Relaxed structures: Hf3NbN4

Films of Hf3NbN4 with (11-20) faces were cut to different thicknesses. Each has the bulk's composition, and bare surfaces. Indices refer to the conventional cell of the ordered crystal (R-3m). On the cubic axes of the simpler crystal in which Nb and Hf aren't told apart, (11-20) is of the type {110}. The in-plane lattice was held at the bulk's, and all atoms relaxed.

Hf3NbN4 (R-3m), relaxed in r2SCAN:
{"group": "R-3m", "cell": {"a": 3.186, "c": 31.098}, "sites": [["Hf", "3a", 0, 0, 0], ["Hf", "6c", 0, 0, 0.2484], ["N", "6c", 0, 0, 0.1244], ["N", "6c", 0, 0, 0.376], ["Nb", "3b", 0, 0, 0.5]]}

Hf3NbN4 (R-3m), relaxed in PBEsol:
{"group": "R-3m", "cell": {"a": 3.166, "c": 30.911}, "sites": [["Hf", "3a", 0, 0, 0], ["Hf", "6c", 0, 0, 0.2484], ["N", "6c", 0, 0, 0.1252], ["N", "6c", 0, 0, 0.3759], ["Nb", "3b", 0, 0, 0.5]]}

Hf3NbN4 (R-3m), relaxed in r2SCAN+rVV10:
{"group": "R-3m", "cell": {"a": 3.179, "c": 31.026}, "sites": [["Hf", "3a", 0, 0, 0], ["Hf", "6c", 0, 0, 0.2484], ["N", "6c", 0, 0, 0.1244], ["N", "6c", 0, 0, 0.376], ["Nb", "3b", 0, 0, 0.5]]}

The (11-20) surface of Hf3NbN4 (R-3m), 4.7 Å film, relaxed in r2SCAN:
24
Lattice="10.5278 -0.0002 0 -0.964 5.4333 0 0 0 16.1663" pbc="T T F"
Hf 2.405 1.441 6.518
Hf -0.482 2.717 6.498
Hf 7.158 3.992 6.518
N 9.109 0.694 6.577
N 6.209 2.038 6.587
N 3.355 3.395 6.587
N 0.455 4.739 6.577
Nb 5.264 0 6.777
Hf 0 0 8.083
N 3.687 0.768 8.083
Hf 7.663 1.296 8.083
N 0.957 2.055 8.083
Nb 4.782 2.717 8.083
N 8.607 3.378 8.083
Hf 1.901 4.137 8.083
N 5.877 4.665 8.083
Nb 5.264 0 9.389
N 9.109 0.694 9.589
Hf 2.405 1.441 9.648
N 6.209 2.038 9.579
N 3.355 3.395 9.579
Hf 7.158 3.992 9.648
N 0.455 4.739 9.589
Hf -0.482 2.717 9.669

The (11-20) surface of Hf3NbN4 (R-3m), 4.7 Å film, relaxed in PBEsol:
24
Lattice="10.4647 0.0001 0 -0.958 5.3997 0 0 0 16.1663" pbc="T T F"
N 9.033 0.665 6.552
Hf 2.39 1.397 6.554
N 6.15 1.998 6.578
Hf -0.479 2.7 6.56
N 3.357 3.402 6.578
Hf 7.116 4.003 6.554
N 0.474 4.735 6.552
Nb 5.232 0 6.761
Hf 0 0 8.083
N 3.725 0.738 8.083
Hf 7.618 1.305 8.083
N 0.954 2.039 8.083
Nb 4.753 2.7 8.083
N 8.553 3.36 8.083
Hf 1.889 4.095 8.083
N 5.782 4.662 8.083
Nb 5.232 0 9.406
N 9.033 0.665 9.614
Hf 2.39 1.397 9.612
N 6.15 1.998 9.588
Hf -0.479 2.7 9.606
N 3.357 3.402 9.588
Hf 7.116 4.003 9.612
N 0.474 4.735 9.614

The (11-20) surface of Hf3NbN4 (R-3m), 4.7 Å film, relaxed in r2SCAN+rVV10:
24
Lattice="10.5025 -0.0005 0 -0.9618 5.4211 0 0 0 16.1663" pbc="T T F"
Hf 2.399 1.429 6.518
Hf -0.481 2.711 6.502
Hf 7.142 3.992 6.518
N 9.083 0.688 6.575
N 6.192 2.03 6.586
N 3.349 3.39 6.586
N 0.457 4.732 6.575
Nb 5.251 0 6.772
Hf 0 0 8.083
N 3.685 0.762 8.083
Hf 7.644 1.297 8.083
N 0.955 2.049 8.083
Nb 4.77 2.71 8.083
N 8.586 3.371 8.083
Hf 1.897 4.123 8.083
N 5.856 4.659 8.083
Nb 5.251 0 9.394
N 9.083 0.688 9.591
Hf 2.399 1.429 9.648
N 6.192 2.03 9.58
N 3.349 3.39 9.58
Hf 7.142 3.992 9.648
N 0.457 4.732 9.591
Hf -0.481 2.711 9.664

The (11-20) surface of Hf3NbN4 (R-3m), 6.3 Å film, relaxed in r2SCAN:
32
Lattice="10.5278 -0.0002 0 -0.964 5.4333 0 0 0 17.7495" pbc="T T F"
Hf -0.482 2.717 6.382
Hf 2.381 1.485 6.511
Hf 7.183 3.948 6.511
N 9.108 0.694 6.569
N 6.187 2.043 6.628
N 3.377 3.39 6.628
N 0.456 4.739 6.569
Nb 5.264 0 6.852
Hf 0 0 7.997
N 3.658 0.766 8.034
Hf 7.657 1.298 8.006
Hf 1.907 4.136 8.006
N 5.905 4.667 8.034
N 0.927 2.062 8.052
Nb 4.782 2.717 8.132
N 8.637 3.371 8.052
Nb 5.264 0 9.617
N 9.119 0.655 9.698
Hf 2.389 1.419 9.744
N 6.387 1.95 9.716
N 3.176 3.483 9.716
Hf 7.175 4.014 9.744
N 0.445 4.778 9.698
Hf -0.482 2.717 9.753
Nb 4.782 2.717 10.897
N 3.859 0.673 11.122
N 5.705 4.76 11.122
Hf 7.665 1.231 11.239
N 0.938 2.023 11.18
N 8.626 3.41 11.18
Hf 1.899 4.202 11.239
Hf 0 0 11.368

The (11-20) surface of Hf3NbN4 (R-3m), 6.3 Å film, relaxed in PBEsol:
32
Lattice="10.4647 0.0001 0 -0.958 5.3997 0 0 0 17.7495" pbc="T T F"
Hf -0.479 2.7 6.498
N 9.032 0.671 6.555
Hf 2.368 1.428 6.56
N 6.138 2.013 6.614
N 3.369 3.387 6.614
Hf 7.139 3.972 6.56
N 0.475 4.729 6.555
Nb 5.232 0 6.843
Hf 0 0 8.03
N 3.691 0.751 8.033
Hf 7.609 1.301 8.022
N 0.934 2.052 8.038
N 8.573 3.348 8.038
Hf 1.897 4.098 8.022
N 5.816 4.649 8.033
Nb 4.753 2.7 8.077
Nb 5.232 0 9.673
N 9.052 0.648 9.712
Hf 2.376 1.399 9.727
N 6.295 1.949 9.717
Hf -0.479 2.7 9.72
N 3.212 3.451 9.717
Hf 7.13 4.001 9.727
N 0.455 4.752 9.712
Nb 4.753 2.7 10.907
N 3.848 0.687 11.135
N 5.659 4.713 11.135
Hf 7.618 1.272 11.189
N 0.954 2.029 11.195
N 8.553 3.371 11.195
Hf 1.889 4.128 11.189
Hf 0 0 11.251

The (11-20) surface of Hf3NbN4 (R-3m), 6.3 Å film, relaxed in r2SCAN+rVV10:
32
Lattice="10.5025 -0.0005 0 -0.9618 5.4211 0 0 0 17.7495" pbc="T T F"
Hf -0.481 2.711 6.389
Hf 2.379 1.472 6.51
Hf 7.161 3.949 6.51
N 9.083 0.689 6.571
N 6.169 2.038 6.626
N 3.371 3.383 6.626
N 0.457 4.731 6.571
Nb 5.251 0 6.842
Hf 0 0 8.003
N 3.656 0.761 8.037
Hf 7.637 1.3 8.01
Hf 1.904 4.121 8.01
N 5.885 4.66 8.037
N 0.926 2.056 8.052
Nb 4.77 2.71 8.139
N 8.615 3.365 8.052
Nb 5.251 0 9.61
N 9.096 0.654 9.698
Hf 2.385 1.41 9.739
N 6.365 1.949 9.712
Hf -0.481 2.711 9.747
N 3.175 3.471 9.712
Hf 7.156 4.01 9.739
N 0.445 4.766 9.698
Nb 4.77 2.71 10.908
N 3.852 0.672 11.124
N 5.688 4.748 11.124
Hf 7.642 1.238 11.24
N 0.938 2.021 11.178
N 8.602 3.4 11.178
Hf 1.898 4.182 11.24
Hf 0 0 11.36

The (11-20) surface of Hf3NbN4 (R-3m), 7.9 Å film, relaxed in r2SCAN:
40
Lattice="10.5278 -0.0002 0 -0.964 5.4333 0 0 0 19.3326" pbc="T T F"
Hf -0.482 2.717 6.394
Hf 2.339 1.458 6.497
Hf 7.225 3.975 6.497
N 9.087 0.679 6.591
N 6.221 2.054 6.594
N 3.343 3.379 6.594
N 0.476 4.754 6.591
Nb 5.264 0 6.842
Nb 4.782 2.717 7.913
Hf 0 0 7.957
Hf 7.646 1.296 7.98
Hf 1.918 4.137 7.98
N 3.733 0.742 8.05
N 0.96 2.055 8.054
N 8.604 3.378 8.054
N 5.831 4.691 8.05
Nb 5.264 0 9.666
N 9.096 0.661 9.666
Hf 2.421 1.41 9.666
N 6.232 2.043 9.666
Hf -0.482 2.717 9.666
N 3.331 3.39 9.666
Hf 7.143 4.023 9.666
N 0.468 4.772 9.666
N 3.733 0.742 11.282
N 0.96 2.055 11.279
N 8.604 3.378 11.279
N 5.831 4.691 11.282
Hf 0 0 11.375
Hf 7.646 1.296 11.353
Nb 4.782 2.717 11.419
Hf 1.918 4.137 11.353
Nb 5.264 0 12.491
N 9.087 0.679 12.742
N 6.221 2.054 12.739
N 3.343 3.379 12.739
N 0.476 4.754 12.742
Hf 2.339 1.458 12.835
Hf 7.225 3.975 12.835
Hf -0.482 2.717 12.939

The (11-20) surface of Hf3NbN4 (R-3m), 7.9 Å film, relaxed in PBEsol:
40
Lattice="10.4647 0.0001 0 -0.958 5.3997 0 0 0 19.3326" pbc="T T F"
Hf -0.479 2.7 6.546
N 9.02 0.664 6.561
Hf 2.383 1.393 6.56
N 6.166 2.018 6.573
N 3.34 3.382 6.573
Hf 7.124 4.007 6.56
N 0.486 4.736 6.561
Nb 5.232 0 6.809
Nb 4.753 2.7 7.924
Hf 0 0 7.978
Hf 7.597 1.307 7.994
N 0.966 2.041 8.038
N 8.541 3.359 8.038
Hf 1.909 4.093 7.994
N 3.749 0.728 8.08
N 5.758 4.672 8.08
Nb 5.232 0 9.666
N 9.028 0.655 9.666
Hf 2.397 1.396 9.666
N 6.156 2.029 9.666
Hf -0.479 2.7 9.666
N 3.351 3.371 9.666
Hf 7.11 4.004 9.666
N 0.478 4.745 9.666
N 3.749 0.728 11.253
Hf 7.597 1.307 11.339
N 0.966 2.041 11.294
N 8.541 3.359 11.294
Hf 1.909 4.093 11.339
N 5.758 4.672 11.253
Hf 0 0 11.354
Nb 4.753 2.7 11.408
Nb 5.232 0 12.524
N 9.02 0.664 12.771
Hf 2.383 1.393 12.773
N 6.166 2.018 12.759
Hf -0.479 2.7 12.786
N 3.34 3.382 12.759
Hf 7.124 4.007 12.773
N 0.486 4.736 12.771

The (11-20) surface of Hf3NbN4 (R-3m), 7.9 Å film, relaxed in r2SCAN+rVV10:
40
Lattice="10.5025 -0.0005 0 -0.9618 5.4211 0 0 0 19.3326" pbc="T T F"
Hf -0.481 2.711 6.397
Hf 2.337 1.451 6.5
Hf 7.204 3.97 6.5
N 9.066 0.678 6.593
N 6.206 2.047 6.594
N 3.335 3.373 6.594
N 0.475 4.743 6.593
Nb 5.251 0 6.838
Nb 4.77 2.71 7.92
Hf 0 0 7.965
Hf 7.629 1.296 7.985
Hf 1.912 4.125 7.985
N 3.727 0.738 8.055
N 0.959 2.05 8.056
N 8.582 3.37 8.056
N 5.813 4.682 8.055
Nb 5.251 0 9.666
N 9.074 0.659 9.666
Hf 2.415 1.404 9.666
N 6.214 2.038 9.666
Hf -0.481 2.711 9.666
N 3.327 3.383 9.666
Hf 7.126 4.017 9.666
N 0.467 4.762 9.666
N 3.727 0.738 11.278
Hf 7.629 1.296 11.347
N 0.959 2.05 11.277
N 8.582 3.37 11.277
Hf 1.912 4.125 11.347
N 5.813 4.682 11.278
Hf 0 0 11.368
Nb 4.77 2.71 11.412
Nb 5.251 0 12.494
N 9.066 0.678 12.74
N 6.206 2.047 12.739
N 3.335 3.373 12.739
N 0.475 4.743 12.74
Hf 2.337 1.451 12.833
Hf 7.204 3.97 12.833
Hf -0.481 2.711 12.936
